Relaxed structures: Fm-3m PbS(100) on Amm2 BaTiO3(100)

1 cell of PbS(100) on 1 of BaTiO3(100), with [01-1] along [011]; the film is strained by −4.4% and −4.6% in the plane and +1.3% along its normal. The learned potential PET-MAD placed the film on the substrate, for up to three pairs of terminations. DFT then relaxed up to 6 Å on each side of the interface, with the rest of the substrate held and the rest of the film rigid, and the same atoms of each slab alone.

The strained slab of Fm-3m PbS(100) alone (8 Pb and 8 S atoms), relaxed in r2SCAN+rVV10:
16
Lattice="4.0134 0 0 0.0106 4.0134 0 0 0 34.56" pbc="T T F"
Pb 0.044 0.046 6.702
S 2.056 2.054 6.905
S 0.044 0.048 9.524
Pb 2.055 2.054 9.684
Pb 0.042 0.05 12.765
S 2.054 2.057 12.765
S 0.042 0.05 15.775
Pb 2.054 2.057 15.775
Pb 0.042 0.05 18.786
S 2.054 2.057 18.786
S 0.042 0.05 21.797
Pb 2.054 2.057 21.797
Pb 0.045 0.049 24.902
S 2.058 2.056 25.021
S 0.046 0.05 27.704
Pb 2.057 2.053 27.867

The interface (5 Ba, 15 O, 8 Pb, 8 S and 5 Ti atoms), relaxed in r2SCAN+rVV10:
41
Lattice="4.0134 0 0 0.0106 4.0134 0 0 0 56" pbc="T T F"
O 2.101 0.146 7.043
O 0.157 2.097 7.042
Ti 1.956 1.95 7.163
Ba 0.008 0.006 8.96
O 2.075 2.068 9.042
O 2.066 0.1 11.029
Ti 1.951 1.947 11.044
O 0.108 2.064 11.028
Ba 0.005 0.005 13.009
O 2.067 2.062 13.009
O 2.055 0.081 14.995
Ti 1.97 1.965 14.995
O 0.087 2.055 14.995
Ba 0.005 0.005 16.981
O 2.067 2.062 16.981
O 2.055 0.081 18.967
Ti 1.97 1.965 18.967
O 0.087 2.055 18.967
Ba 0.005 0.006 20.93
O 2.067 2.062 20.943
O 2.048 0.073 22.949
O 0.08 2.048 22.948
Ti 1.975 1.974 22.968
Ba 0.006 0.009 24.821
O 2.066 2.06 24.895
Pb 2.027 2.018 27.747
S 0.01 0.003 27.999
S 2.02 2.011 30.709
Pb 0.007 0.005 30.86
S 0.01 0.005 33.855
Pb 2.022 2.012 33.855
Pb 0.01 0.005 36.866
S 2.022 2.012 36.866
S 0.01 0.005 39.877
Pb 2.022 2.012 39.877
Pb 0.01 0.005 42.887
S 2.022 2.012 42.887
Pb 2.025 2.011 45.992
S 0.014 0.005 46.111
S 2.025 2.012 48.794
Pb 0.012 0.001 48.957
